Relaxed structures: Pnma CaTiO3(010) on I41/amd TiO2(101)

2 cells of CaTiO3(010) on 3 of TiO2(101), with [10-1] along [1-3-1]; the film is strained by +4.3% and −4.5% in the plane and +0.5% along its normal. The learned potential PET-MAD placed the film on the substrate, for up to three pairs of terminations. DFT then relaxed up to 6 Å on each side of the interface, with the rest of the substrate held and the rest of the film rigid, and the same atoms of each slab alone.

The interface (20 Ca, 132 O and 56 Ti atoms), relaxed in r2SCAN+rVV10:
208
Lattice="-5.678 -5.1208 0 5.678 -5.1208 0 0 0 53.76" pbc="T T F"
O -0.004 -9.292 7.31
O -1.897 -4.171 7.31
O 1.888 -4.171 7.31
O -1.895 -7.179 7.943
O 1.89 -7.179 7.943
O -0.002 -2.058 7.943
Ti -0.004 -7.681 8.164
Ti -1.896 -2.56 8.164
Ti 1.889 -2.56 8.164
O -3.788 -5.726 8.714
O -0.003 -5.726 8.714
O 3.782 -5.726 8.714
Ti -1.901 -5.349 8.732
Ti 1.884 -5.349 8.732
Ti -0.009 -0.228 8.732
O -0.002 -8.616 9.673
O -1.895 -3.495 9.673
O 1.891 -3.495 9.673
O -1.894 -5.74 10.771
O 1.891 -5.74 10.771
O -0.001 -0.619 10.771
Ti 0.004 -9.104 11.568
Ti -1.888 -3.983 11.568
Ti 1.897 -3.983 11.568
O -3.785 -3.581 11.694
O 0 -3.581 11.694
O 3.785 -3.581 11.694
O 0 -7.223 12.25
O -1.893 -2.102 12.25
O 1.893 -2.102 12.25
Ti -1.893 -6.856 12.396
Ti 1.893 -6.856 12.396
Ti 0 -1.735 12.396
O 0 -10.133 13.129
O -1.893 -5.012 13.129
O 1.893 -5.012 13.129
O -1.893 -7.189 14.3
O 1.893 -7.189 14.3
O 0 -2.068 14.3
Ti -1.893 -5.345 15.034
Ti 1.893 -5.345 15.034
Ti 0 -0.224 15.034
O -3.785 -4.978 15.179
O 0 -4.978 15.179
O 3.785 -4.978 15.179
O 0 -8.622 15.767
O -1.893 -3.501 15.767
O 1.893 -3.501 15.767
Ti -1.893 -8.255 15.913
Ti 1.893 -8.255 15.913
Ti 0 -3.134 15.913
O -1.893 -6.411 16.646
O 1.893 -6.411 16.646
O 0 -1.291 16.646
O -3.785 -3.467 17.817
O 0 -3.467 17.817
O 3.785 -3.467 17.817
Ti -1.893 -6.744 18.551
Ti 1.893 -6.744 18.551
Ti 0 -1.623 18.551
O -3.785 -6.377 18.697
O 0 -6.377 18.697
O 3.785 -6.377 18.697
O 0 -10.021 19.284
O -1.893 -4.9 19.284
O 1.893 -4.9 19.284
Ti -3.785 -4.533 19.43
Ti 0 -4.533 19.43
Ti 3.785 -4.533 19.43
O -1.893 -7.81 20.163
O 1.893 -7.81 20.163
O 0 -2.69 20.163
O -3.785 -4.866 21.335
O 0 -4.866 21.335
O 3.785 -4.866 21.335
Ti -1.893 -8.143 22.068
Ti 1.893 -8.143 22.068
Ti 0 -3.022 22.068
O -0.007 -7.793 22.208
O -1.883 -2.677 22.209
O 1.894 -2.669 22.194
O 1.893 -6.297 22.734
O -1.884 -6.311 22.788
O -0.007 -1.19 22.775
Ti 0.004 -5.918 22.875
Ti 3.786 -5.91 22.871
Ti -3.786 -5.939 22.979
O -3.784 -4.106 23.67
O 0.056 -4.137 23.721
O 3.741 -4.14 23.717
O -3.802 -6.351 24.83
O 0.058 -6.365 24.769
O 3.738 -6.368 24.754
Ti -3.782 -4.623 25.596
O -0.016 -9.327 25.725
Ti 0.007 -4.5 25.666
Ti 3.777 -4.5 25.7
O -1.864 -4.186 25.684
O 1.879 -4.165 25.978
Ti 0.042 -7.381 26.228
Ti -1.938 -2.252 26.202
O 1.894 -7.872 26.421
O -1.843 -7.796 26.45
O -0.056 -2.693 26.503
Ti 1.884 -2.253 26.807
O 3.771 -5.776 27.149
O 0.002 -5.806 27.187
O -3.713 -5.522 27.217
O 2.022 -2.591 28.517
Ca 1.48 -4.815 28.874
O -0.652 -8.804 29.074
O 2.111 -7.133 29.13
Ca -1.407 -6.677 29.062
Ca -4.103 -4.198 29.12
O -0.859 -3.926 29.108
Ca -1.257 -1.697 29.235
O -2.678 -5.372 30.504
O 0.305 -0.689 30.506
O 0.218 -5.85 30.627
O 3.136 -5.251 30.594
Ti -0.993 -9.3 30.801
Ti -0.852 -4.259 30.891
Ti 1.912 -6.906 30.953
Ti -3.822 -6.778 31.053
O -2.117 -7.81 31.204
O 0.818 -8.377 31.306
O 0.752 -3.239 31.258
O -2.074 -2.748 31.301
O -3.926 -6.386 32.825
O 4.647 -4.613 32.849
Ca 2.291 -4.202 32.847
Ca -0.549 -6.927 32.859
O 1.815 -6.409 32.879
O -1.076 -4.697 32.872
Ca -3.381 -4.144 32.894
Ca -0.654 -1.747 32.889
O 0.741 -8.344 34.446
O -2.1 -7.862 34.442
O 0.741 -3.224 34.446
O -2.1 -2.742 34.442
Ti -0.92 -9.38 34.756
Ti -3.76 -6.819 34.757
Ti 1.918 -6.819 34.757
Ti -0.92 -4.259 34.756
O 0.255 -5.782 35.07
O -2.584 -5.298 35.07
O 3.094 -5.298 35.07
O 0.255 -0.662 35.07
O -0.796 -8.988 36.67
O 2.046 -7.202 36.671
Ca -1.246 -6.736 36.672
Ca -4.088 -4.338 36.67
Ca 1.59 -4.338 36.67
O -0.796 -3.868 36.67
O 2.046 -2.081 36.671
Ca -1.246 -1.615 36.672
O 0.258 -5.781 38.27
O -2.582 -5.297 38.272
O 3.096 -5.297 38.272
O 0.258 -0.66 38.27
Ti -0.923 -9.381 38.585
Ti -3.763 -6.82 38.583
Ti 1.915 -6.82 38.583
Ti -0.923 -4.26 38.585
O 0.743 -8.343 38.896
O -2.096 -7.859 38.9
O 0.743 -3.223 38.896
O -2.096 -2.738 38.9
Ca -0.597 -6.905 40.499
O -3.889 -6.438 40.498
O 1.789 -6.438 40.498
O -1.045 -4.652 40.498
O 4.633 -4.652 40.498
Ca -3.434 -4.18 40.498
Ca 2.244 -4.18 40.498
Ca -0.597 -1.785 40.499
O 0.706 -8.35 42.059
O -2.134 -7.863 42.059
O 0.706 -3.229 42.059
O -2.134 -2.742 42.059
Ti -0.815 -9.398 42.371
Ti -3.655 -6.809 42.372
Ti 2.022 -6.809 42.372
Ti -0.815 -4.277 42.371
O 0.212 -5.794 42.721
O -2.628 -5.296 42.721
O 3.05 -5.296 42.721
O 0.212 -0.673 42.721
O -0.81 -8.961 44.299
O 2.027 -7.249 44.299
O -0.81 -3.84 44.299
O 2.027 -2.128 44.299
Ca -1.23 -6.691 44.418
Ca -4.068 -4.396 44.416
Ca 1.61 -4.397 44.416
Ca -1.23 -1.571 44.418
O 0.375 -5.736 45.919
O -2.462 -5.351 45.92
O 3.216 -5.351 45.92
O 0.375 -0.615 45.919
Ti -1.062 -9.268 46.114
Ti 1.777 -6.939 46.113
Ti -1.062 -4.147 46.114
Ti 1.777 -1.818 46.113
O 0.742 -8.338 46.495
O -2.097 -7.868 46.495
O 0.742 -3.217 46.495
O -2.096 -2.748 46.495

The strained slab of Pnma CaTiO3(010) alone (20 Ca, 60 O and 20 Ti atoms), relaxed in r2SCAN+rVV10:
100
Lattice="-5.678 -5.1208 0 5.678 -5.1208 0 0 0 30.72" pbc="T T F"
O -0.768 -9.082 6.634
O 2.071 -7.185 6.634
O -0.768 -3.962 6.634
O 2.07 -2.062 6.634
Ca -1.328 -6.87 6.82
Ca -4.167 -4.276 6.82
Ca 1.512 -4.274 6.82
Ca -1.327 -1.75 6.82
O 0.223 -5.859 8.234
O -2.616 -5.287 8.234
O 3.062 -5.287 8.233
O 0.223 -0.738 8.234
Ti 1.827 -6.857 8.49
Ti -1.012 -4.289 8.491
Ti 4.665 -4.289 8.49
Ti 1.827 -1.735 8.491
O 0.807 -8.416 8.822
O -2.033 -7.849 8.821
O 0.807 -3.295 8.822
O -2.032 -2.729 8.822
O -3.88 -6.468 10.443
O 1.798 -6.469 10.443
O -1.04 -4.677 10.442
O 4.638 -4.676 10.442
Ca -0.577 -6.931 10.477
Ca -3.416 -4.213 10.477
Ca 2.262 -4.214 10.478
Ca -0.577 -1.809 10.477
O 0.744 -8.376 12.033
O -2.097 -7.894 12.029
O 0.744 -3.255 12.033
O -2.097 -2.773 12.029
Ti -0.918 -9.412 12.343
Ti -3.757 -6.85 12.345
Ti 1.921 -6.85 12.345
Ti -0.918 -4.291 12.343
O 0.258 -5.814 12.658
O -2.581 -5.33 12.658
O 3.097 -5.33 12.658
O 0.258 -0.693 12.658
O -0.793 -9.02 14.258
O 2.049 -7.234 14.258
Ca -1.243 -6.768 14.259
Ca -4.085 -4.37 14.258
Ca 1.593 -4.37 14.258
O -0.793 -3.899 14.258
O 2.049 -2.113 14.258
Ca -1.243 -1.647 14.259
O 0.26 -5.812 15.857
O -2.579 -5.328 15.859
O 3.099 -5.328 15.859
O 0.26 -0.691 15.857
Ti 1.918 -6.852 16.17
Ti -0.921 -4.292 16.172
Ti 4.758 -4.292 16.172
Ti 1.918 -1.731 16.17
O 0.746 -8.375 16.483
O -2.093 -7.89 16.487
O 0.746 -3.254 16.483
O -2.093 -2.769 16.487
Ca -0.594 -6.937 18.086
O -3.886 -6.47 18.085
O 1.792 -6.47 18.085
O -1.042 -4.683 18.085
O 4.636 -4.683 18.085
Ca -3.431 -4.211 18.085
Ca 2.247 -4.211 18.085
Ca -0.594 -1.816 18.086
O 0.709 -8.381 19.646
O -2.131 -7.894 19.646
O 0.709 -3.26 19.646
O -2.131 -2.773 19.646
Ti -0.812 -9.43 19.958
Ti -3.653 -6.84 19.959
Ti 2.025 -6.84 19.959
Ti -0.812 -4.309 19.958
O 0.214 -5.825 20.308
O -2.625 -5.328 20.308
O 3.053 -5.328 20.308
O 0.214 -0.705 20.308
O -0.808 -8.992 21.886
O 2.03 -7.28 21.886
O -0.808 -3.871 21.886
O 2.03 -2.159 21.886
Ca -1.227 -6.723 22.005
Ca -4.066 -4.428 22.004
Ca 1.613 -4.428 22.004
Ca -1.227 -1.602 22.005
O 0.378 -5.767 23.507
O -2.459 -5.382 23.507
O 3.219 -5.382 23.507
O 0.378 -0.646 23.507
Ti 1.78 -6.97 23.7
Ti -1.059 -4.179 23.701
Ti 4.619 -4.179 23.701
Ti 1.78 -1.849 23.7
O 0.745 -8.369 24.082
O -2.094 -7.9 24.082
O 0.745 -3.248 24.082
O -2.094 -2.779 24.082

The interface (20 Ca, 132 O and 56 Ti atoms), relaxed in r2SCAN+rVV10:
208
Lattice="-5.678 -5.1208 0 5.678 -5.1208 0 0 0 51.84" pbc="T T F"
O -0.004 -9.292 6.602
O -1.897 -4.171 6.602
O 1.888 -4.171 6.602
O -1.895 -7.179 7.235
O 1.89 -7.179 7.235
O -0.002 -2.058 7.235
Ti -0.004 -7.681 7.457
Ti -1.896 -2.56 7.457
Ti 1.889 -2.56 7.457
O -3.788 -5.726 8.006
O -0.003 -5.726 8.006
O 3.782 -5.726 8.006
Ti -1.901 -5.349 8.024
Ti 1.884 -5.349 8.024
Ti -0.009 -0.228 8.024
O -0.002 -8.616 8.965
O -1.895 -3.495 8.965
O 1.891 -3.495 8.965
O -1.894 -5.74 10.063
O 1.891 -5.74 10.063
O -0.001 -0.619 10.063
Ti 0.004 -9.104 10.86
Ti -1.888 -3.983 10.86
Ti 1.897 -3.983 10.86
O -3.785 -3.581 10.986
O 0 -3.581 10.986
O 3.785 -3.581 10.986
O 0 -7.223 11.542
O -1.893 -2.102 11.542
O 1.893 -2.102 11.542
Ti -1.893 -6.856 11.688
Ti 1.893 -6.856 11.688
Ti 0 -1.735 11.688
O 0 -10.133 12.421
O -1.893 -5.012 12.421
O 1.893 -5.012 12.421
O -1.893 -7.189 13.592
O 1.893 -7.189 13.592
O 0 -2.068 13.592
Ti -1.893 -5.345 14.326
Ti 1.893 -5.345 14.326
Ti 0 -0.224 14.326
O -3.785 -4.978 14.472
O 0 -4.978 14.472
O 3.785 -4.978 14.472
O 0 -8.622 15.059
O -1.893 -3.501 15.059
O 1.893 -3.501 15.059
Ti -1.893 -8.255 15.205
Ti 1.893 -8.255 15.205
Ti 0 -3.134 15.205
O -1.893 -6.411 15.938
O 1.893 -6.411 15.938
O 0 -1.291 15.938
O -3.785 -3.467 17.11
O 0 -3.467 17.11
O 3.785 -3.467 17.11
Ti -1.893 -6.744 17.843
Ti 1.893 -6.744 17.843
Ti 0 -1.623 17.843
O -3.785 -6.377 17.989
O 0 -6.377 17.989
O 3.785 -6.377 17.989
O 0 -10.021 18.576
O -1.893 -4.9 18.576
O 1.893 -4.9 18.576
Ti -3.785 -4.533 18.722
Ti 0 -4.533 18.722
Ti 3.785 -4.533 18.722
O -1.893 -7.81 19.456
O 1.893 -7.81 19.456
O 0 -2.69 19.456
O -3.785 -4.866 20.627
O 0 -4.866 20.627
O 3.785 -4.866 20.627
Ti -1.893 -8.143 21.36
Ti 1.893 -8.143 21.36
Ti 0 -3.022 21.36
O -0.014 -7.8 21.535
O -1.88 -2.691 21.549
O 1.893 -2.619 21.452
O 1.893 -6.296 21.95
O -1.876 -6.301 22.146
O -0.018 -1.185 22.115
Ti -3.788 -5.948 22.22
Ti 0.024 -5.92 22.222
Ti 3.767 -5.927 22.227
O -3.808 -4.106 22.909
O 0.143 -4.116 22.984
O 3.656 -4.083 22.986
O -3.83 -6.264 24.149
O 0.274 -6.247 24.127
O 3.561 -6.217 24.091
Ti -3.773 -4.415 24.778
O -1.854 -4.062 24.812
O -0.033 -9.131 24.895
Ti -0.014 -4.476 24.934
Ti 3.781 -4.395 24.92
O -1.969 -7.674 25.336
O 0.046 -2.59 25.28
O 1.94 -7.74 25.468
Ti 0.031 -7.348 25.648
Ti -1.86 -2.255 25.58
O 1.885 -4.162 25.886
Ti 1.834 -2.038 25.876
O 4.309 -5.644 26.332
O -0.577 -5.677 26.36
O -3.78 -5.301 26.443
O 0.551 -7.632 27.54
O -1.98 -2.718 27.492
O 0.925 -2.294 27.657
O -2.179 -7.793 27.921
Ti -3.964 -3.94 28.073
Ti -1.116 -1.175 28.12
Ti -1.132 -6.343 28.163
Ti 1.782 -3.881 28.151
O 3.113 -5.316 28.613
O -2.491 -5.203 28.607
O -5.385 -4.933 28.567
O 0.368 -4.89 28.596
O -3.678 -3.374 29.894
Ca -1.299 -8.971 30.011
O -0.76 -6.771 30.019
Ca -4.106 -6.326 29.984
Ca -1.265 -3.895 30.035
O 2.005 -3.417 30.029
O -0.797 -1.697 29.981
Ca 1.556 -6.281 30.071
O 0.256 -9.959 31.57
O -2.602 -5.334 31.58
O 3.105 -5.337 31.603
O 0.24 -4.834 31.635
Ti -0.955 -6.378 31.911
Ti -3.817 -3.833 31.884
Ti 1.856 -3.781 31.911
Ti -0.992 -1.251 31.881
O -2.088 -7.894 32.217
O 0.755 -7.405 32.212
O -2.098 -2.782 32.186
O 0.755 -2.272 32.223
Ca -0.597 -8.849 33.804
Ca -3.438 -6.454 33.805
Ca 2.24 -6.454 33.805
O -1.052 -5.987 33.804
O 4.625 -5.987 33.804
O -3.886 -4.2 33.804
O 1.792 -4.2 33.804
Ca -0.597 -3.728 33.804
O -2.1 -7.893 35.407
O 0.737 -7.411 35.403
O -2.1 -2.772 35.407
O 0.737 -2.29 35.403
Ti -0.923 -6.367 35.719
Ti -3.761 -3.807 35.717
Ti 1.917 -3.807 35.717
Ti -0.923 -1.246 35.719
O 0.253 -9.967 36.032
O -2.586 -5.331 36.032
O 3.092 -5.331 36.032
O 0.253 -4.846 36.032
Ca -1.251 -9.008 37.632
O -0.795 -6.75 37.632
Ca -4.087 -6.285 37.633
Ca 1.591 -6.285 37.633
Ca -1.251 -3.887 37.632
O -3.637 -3.416 37.632
O 2.041 -3.416 37.632
O -0.795 -1.629 37.632
O 0.255 -9.966 39.233
O -2.584 -5.329 39.231
O 3.094 -5.329 39.231
O 0.255 -4.845 39.233
Ti -0.926 -6.368 39.544
Ti -3.764 -3.808 39.546
Ti 1.913 -3.808 39.546
Ti -0.926 -1.248 39.544
O -2.098 -7.892 39.857
O 0.741 -7.407 39.861
O -2.098 -2.771 39.857
O 0.741 -2.286 39.861
Ca -0.588 -8.854 41.412
Ca -3.429 -6.443 41.413
Ca 2.249 -6.443 41.413
O -1.049 -5.986 41.438
O 4.629 -5.986 41.438
O -3.885 -4.19 41.437
O 1.793 -4.19 41.437
Ca -0.588 -3.733 41.412
O -2.04 -7.931 43.068
O 0.799 -7.37 43.067
O -2.04 -2.81 43.068
O 0.799 -2.249 43.067
Ti -1.016 -6.376 43.398
Ti -3.853 -3.802 43.399
Ti 1.825 -3.802 43.399
Ti -1.016 -1.255 43.398
O 0.233 -9.934 43.657
O -2.607 -5.367 43.656
O 3.071 -5.367 43.656
O 0.234 -4.813 43.657
Ca -1.321 -8.916 45.067
Ca -4.162 -6.383 45.067
Ca 1.516 -6.383 45.067
Ca -1.321 -3.795 45.067
O -0.773 -6.699 45.251
O -3.61 -3.479 45.25
O 2.068 -3.479 45.25
O -0.773 -1.578 45.251

The strained slab of Pnma CaTiO3(010) alone (20 Ca, 60 O and 20 Ti atoms), relaxed in r2SCAN+rVV10:
100
Lattice="-5.678 -5.1208 0 5.678 -5.1208 0 0 0 30.72" pbc="T T F"
O -2.115 -7.883 6.632
O 0.724 -7.426 6.632
O -2.115 -2.762 6.632
O 0.724 -2.305 6.631
Ti -1.07 -6.489 7.011
Ti -3.909 -3.7 7.011
Ti 1.769 -3.7 7.011
Ti -1.07 -1.367 7.011
O -2.471 -5.281 7.213
O 3.207 -5.281 7.213
O -5.31 -4.908 7.213
O 0.368 -4.908 7.212
Ca -1.237 -9.069 8.71
Ca -4.076 -6.241 8.709
Ca 1.602 -6.241 8.709
Ca -1.237 -3.948 8.709
O -0.831 -6.799 8.827
O -3.671 -3.39 8.827
O 2.007 -3.39 8.827
O -0.831 -1.678 8.827
O 0.2 -9.967 10.407
O -2.639 -5.343 10.405
O 3.039 -5.344 10.405
O 0.2 -4.846 10.407
Ti -0.829 -6.362 10.752
Ti -3.666 -3.826 10.753
Ti 2.011 -3.826 10.753
Ti -0.829 -1.242 10.752
O -2.14 -7.903 11.072
O 0.699 -7.407 11.073
O -2.14 -2.782 11.072
O 0.699 -2.287 11.073
Ca -0.605 -8.851 12.634
Ca -3.445 -6.456 12.635
Ca 2.233 -6.456 12.635
O -1.06 -5.989 12.634
O 4.618 -5.989 12.634
O -3.894 -4.203 12.634
O 1.784 -4.203 12.634
Ca -0.605 -3.731 12.634
O -2.108 -7.895 14.237
O 0.729 -7.413 14.233
O -2.108 -2.774 14.237
O 0.729 -2.292 14.233
Ti -0.93 -6.369 14.548
Ti -3.769 -3.81 14.547
Ti 1.909 -3.81 14.547
Ti -0.93 -1.249 14.548
O 0.246 -9.97 14.861
O -2.593 -5.333 14.861
O 3.085 -5.333 14.861
O 0.246 -4.849 14.861
Ca -1.258 -9.01 16.461
O -0.802 -6.753 16.462
Ca -4.095 -6.287 16.462
Ca 1.583 -6.287 16.462
Ca -1.258 -3.889 16.461
O -3.644 -3.418 16.461
O 2.034 -3.418 16.461
O -0.802 -1.632 16.462
O 0.248 -9.968 18.063
O -2.591 -5.331 18.06
O 3.087 -5.331 18.06
O 0.248 -4.847 18.063
Ti -0.934 -6.371 18.374
Ti -3.772 -3.811 18.376
Ti 1.906 -3.811 18.376
Ti -0.934 -1.25 18.374
O -2.106 -7.894 18.687
O 0.733 -7.409 18.691
O -2.106 -2.773 18.687
O 0.733 -2.289 18.691
Ca -0.596 -8.856 20.242
Ca -3.437 -6.445 20.242
Ca 2.241 -6.445 20.242
Ca -0.596 -3.735 20.242
O -1.057 -5.988 20.268
O 4.621 -5.988 20.268
O -3.893 -4.192 20.267
O 1.785 -4.192 20.267
O -2.047 -7.933 21.898
O 0.791 -7.372 21.897
O -2.047 -2.813 21.898
O 0.791 -2.251 21.897
Ti -1.024 -6.378 22.228
Ti -3.861 -3.804 22.229
Ti 1.817 -3.804 22.229
Ti -1.024 -1.257 22.228
O 0.226 -9.936 22.487
O -2.614 -5.369 22.485
O 3.064 -5.369 22.485
O 0.226 -4.815 22.487
Ca -1.328 -8.918 23.897
Ca -4.17 -6.386 23.896
Ca 1.508 -6.386 23.896
Ca -1.328 -3.797 23.897
O -0.781 -6.701 24.081
O -3.618 -3.482 24.08
O 2.06 -3.482 24.08
O -0.781 -1.58 24.081
